Relaxed structures: TiSi2

The amount of Ta in TiSi2 was varied, by putting it in place of one Ti atom in cells of 27 and 18 atoms. In each cell the atoms and the lattice relaxed.

TiSi2 (P6222), relaxed in BEEF-vdW (VASP):
{"group": "P6_222", "cell": {"a": 4.713, "c": 6.574}, "sites": [["Si", "6i", 0.1621, 0.3242, 0], ["Ti", "3c", 0, 0.5, "2/3"]]}

Ta substituting for Ti in TiSi2 (P6222), 11.1% Ta, relaxed in r2SCAN (our DFT code):
27
Lattice="-2.3592 4.0806 -6.5574 4.7184 0 -6.5574 -2.3592 -4.0806 -6.5574" pbc="T T T"
Ti 1.18 -2.041 -15.305
Si -1.118 -0.663 -15.314
Si 1.143 0.658 -15.302
Si 2.343 -2.754 -13.116
Si 0.017 -1.326 -13.117
Ta -2.359 0.002 -13.115
Si 0.016 1.327 -13.114
Si 2.343 2.755 -13.113
Si 1.216 -3.422 -10.927
Ti -1.178 -2.04 -10.936
Si -3.6 -0.663 -10.916
Si 1.141 -0.655 -10.927
Si -1.114 0.661 -10.913
Ti 1.179 2.04 -10.924
Si -1.245 -3.42 -8.759
Ti 1.18 -2.04 -8.736
Si -1.145 -0.661 -8.747
Si 3.577 -0.655 -8.745
Si 1.144 0.657 -8.744
Ti -1.182 2.041 -8.736
Si 0 -1.316 -6.557
Ti -2.352 -0.001 -6.557
Ti 2.352 -0.001 -6.558
Si 0 1.316 -6.557
Ti -1.18 -2.04 -4.379
Si 1.145 -0.661 -4.368
Si -1.144 0.657 -4.37

Ta substituting for Ti in TiSi2 (P6222), 11.1% Ta, relaxed in PBEsol (VASP):
27
Lattice="-2.3492 4.0634 -6.5419 4.6988 0 -6.5421 -2.3492 -4.0634 -6.5419" pbc="T T T"
Ti 1.175 -2.033 -15.269
Si -1.121 -0.665 -15.281
Si 1.148 0.661 -15.265
Si 2.334 -2.733 -13.086
Si 0.017 -1.329 -13.086
Ta -2.349 0.002 -13.084
Si 0.016 1.33 -13.082
Si 2.333 2.735 -13.082
Si 1.202 -3.402 -10.903
Ti -1.173 -2.031 -10.91
Si -3.578 -0.665 -10.887
Si 1.145 -0.658 -10.902
Si -1.117 0.664 -10.884
Ti 1.175 2.031 -10.899
Si -1.232 -3.4 -8.742
Ti 1.175 -2.032 -8.716
Si -1.149 -0.664 -8.725
Si 3.554 -0.658 -8.724
Si 1.147 0.659 -8.724
Ti -1.176 2.033 -8.715
Si 0 -1.315 -6.542
Ti -2.343 -0.001 -6.542
Ti 2.343 -0.001 -6.542
Si 0 1.316 -6.542
Ti -1.174 -2.032 -4.368
Si 1.149 -0.664 -4.359
Si -1.147 0.659 -4.36

Ta substituting for Ti in TiSi2 (P6222), 11.1% Ta, relaxed in BEEF-vdW (VASP):
27
Lattice="-2.3632 4.0872 -6.5747 4.7266 0 -6.5748 -2.3632 -4.0872 -6.5747" pbc="T T T"
Si -1.122 -0.666 -15.358
Ti 1.182 -2.045 -15.345
Si 1.151 0.663 -15.342
Si 2.346 -2.753 -13.15
Si 0.019 -1.333 -13.151
Ta -2.363 0.003 -13.149
Si 0.018 1.334 -13.149
Si 2.345 2.754 -13.148
Si 1.213 -3.424 -10.957
Ti -1.18 -2.042 -10.965
Si 1.148 -0.659 -10.956
Ti 1.182 2.042 -10.954
Si -3.604 -0.666 -10.941
Si -1.119 0.665 -10.938
Si -1.244 -3.422 -8.786
Ti 1.182 -2.044 -8.76
Si -1.151 -0.665 -8.769
Si 3.579 -0.659 -8.768
Si 1.15 0.661 -8.767
Ti -1.183 2.045 -8.759
Si 0 -1.318 -6.575
Ti -2.356 -0.001 -6.574
Ti 2.357 -0.001 -6.575
Si 0 1.318 -6.575
Ti -1.181 -2.044 -4.39
Si 1.152 -0.665 -4.381
Si -1.15 0.661 -4.383

Ta substituting for Ti in TiSi2 (P6222), 11.1% Ta, relaxed in LDA (our DFT code):
27
Lattice="-2.3329 4.0353 -6.4945 4.6658 0 -6.4945 -2.3329 -4.0353 -6.4945" pbc="T T T"
Ti 1.167 -2.019 -15.158
Si -1.115 -0.662 -15.171
Si 1.142 0.658 -15.154
Si 2.316 -2.711 -12.99
Si 0.017 -1.323 -12.991
Ta -2.333 0.002 -12.989
Si 0.016 1.324 -12.988
Si 2.316 2.712 -12.987
Si 1.19 -3.377 -10.824
Ti -1.165 -2.016 -10.832
Si -3.551 -0.662 -10.807
Si 1.139 -0.654 -10.823
Si -1.111 0.661 -10.804
Ti 1.166 2.016 -10.82
Si -1.222 -3.375 -8.679
Ti 1.166 -2.018 -8.653
Si -1.144 -0.661 -8.662
Si 3.527 -0.654 -8.661
Si 1.142 0.656 -8.66
Ti -1.167 2.019 -8.652
Si 0 -1.308 -6.495
Ti -2.326 -0.001 -6.494
Ti 2.326 -0.001 -6.495
Si 0 1.308 -6.495
Ti -1.166 -2.018 -4.336
Si 1.144 -0.661 -4.327
Si -1.142 0.656 -4.329

Ta substituting for Ti in TiSi2 (P6222), 11.1% Ta, relaxed in HSE06 (our DFT code):
27
Lattice="-2.3554 4.0736 -6.5378 4.7112 0 -6.538 -2.3554 -4.0736 -6.5378" pbc="T T T"
Ti 1.178 -2.038 -15.26
Si -1.116 -0.662 -15.27
Si 1.143 0.658 -15.257
Si 2.338 -2.746 -13.078
Si 0.018 -1.326 -13.079
Ta -2.355 0.003 -13.076
Si 0.018 1.328 -13.074
Si 2.338 2.747 -13.073
Si 1.213 -3.415 -10.895
Ti -1.175 -2.037 -10.903
Si -3.595 -0.662 -10.881
Si 1.14 -0.653 -10.894
Si -1.111 0.66 -10.878
Ti 1.178 2.036 -10.891
Si -1.244 -3.414 -8.735
Ti 1.179 -2.036 -8.709
Si -1.145 -0.663 -8.72
Si 3.572 -0.653 -8.719
Si 1.144 0.658 -8.718
Ti -1.181 2.037 -8.71
Si 0 -1.316 -6.538
Ti -2.347 -0.001 -6.537
Ti 2.348 -0.001 -6.539
Si 0 1.317 -6.538
Ti -1.179 -2.036 -4.366
Si 1.145 -0.663 -4.356
Si -1.144 0.658 -4.357

Ta substituting for Ti in TiSi2 (P6222), 16.7% Ta, relaxed in r2SCAN (our DFT code):
{"group": "C222", "cell": {"a": 4.725, "b": 8.165, "c": 13.113}, "sites": [["Si", "4g", 0, 0.1634, 0], ["Si", "4h", 0, 0.1613, 0.5], ["Si", "8l", 0.2368, 0.0806, 0.8315], ["Si", "8l", 0.2422, 0.081, 0.3337], ["Ta", "2b", 0, 0.5, 0], ["Ti", "2c", 0, 0.5, 0.5], ["Ti", "4k", 0.25, 0.25, 0.1665], ["Ti", "4k", 0.25, 0.25, 0.6662]]}

Ta substituting for Ti in TiSi2 (P6222), 16.7% Ta, relaxed in PBEsol (VASP):
{"group": "C222", "cell": {"a": 4.706, "b": 8.133, "c": 13.085}, "sites": [["Si", "4g", 0, 0.164, 0], ["Si", "4h", 0, 0.1624, 0.5], ["Si", "8l", 0.2385, 0.0813, 0.8313], ["Si", "8l", 0.2441, 0.0816, 0.3338], ["Ta", "2b", 0, 0.5, 0], ["Ti", "2c", 0, 0.5, 0.5], ["Ti", "4k", 0.25, 0.25, 0.1666], ["Ti", "4k", 0.25, 0.25, 0.6661]]}

Ta substituting for Ti in TiSi2 (P6222), 16.7% Ta, relaxed in BEEF-vdW (VASP):
{"group": "C222", "cell": {"a": 4.734, "b": 8.181, "c": 13.15}, "sites": [["Si", "4g", 0, 0.1637, 0], ["Si", "4h", 0, 0.1618, 0.5], ["Si", "8l", 0.2374, 0.081, 0.8313], ["Si", "8l", 0.2433, 0.0813, 0.3338], ["Ta", "2b", 0, 0.5, 0], ["Ti", "2c", 0, 0.5, 0.5], ["Ti", "4k", 0.25, 0.25, 0.1666], ["Ti", "4k", 0.25, 0.25, 0.666]]}

Ta substituting for Ti in TiSi2 (P6222), 16.7% Ta, relaxed in LDA (our DFT code):
{"group": "C222", "cell": {"a": 4.673, "b": 8.076, "c": 12.99}, "sites": [["Si", "4g", 0, 0.1643, 0], ["Si", "4h", 0, 0.1627, 0.5], ["Si", "8l", 0.2388, 0.0814, 0.8313], ["Si", "8l", 0.2446, 0.0817, 0.3338], ["Ta", "2b", 0, 0.5, 0], ["Ti", "2c", 0, 0.5, 0.5], ["Ti", "4k", 0.25, 0.25, 0.1666], ["Ti", "4k", 0.25, 0.25, 0.666]]}

Ta substituting for Ti in TiSi2 (P6222), 16.7% Ta, relaxed in HSE06 (our DFT code):
{"group": "C222", "cell": {"a": 4.718, "b": 8.152, "c": 13.076}, "sites": [["Si", "4g", 0, 0.1639, 0], ["Si", "4h", 0, 0.1616, 0.5], ["Si", "8l", 0.2366, 0.0808, 0.8313], ["Si", "8l", 0.2427, 0.0811, 0.3338], ["Ta", "2b", 0, 0.5, 0], ["Ti", "2c", 0, 0.5, 0.5], ["Ti", "4k", 0.25, 0.25, 0.1667], ["Ti", "4k", 0.25, 0.25, 0.666]]}
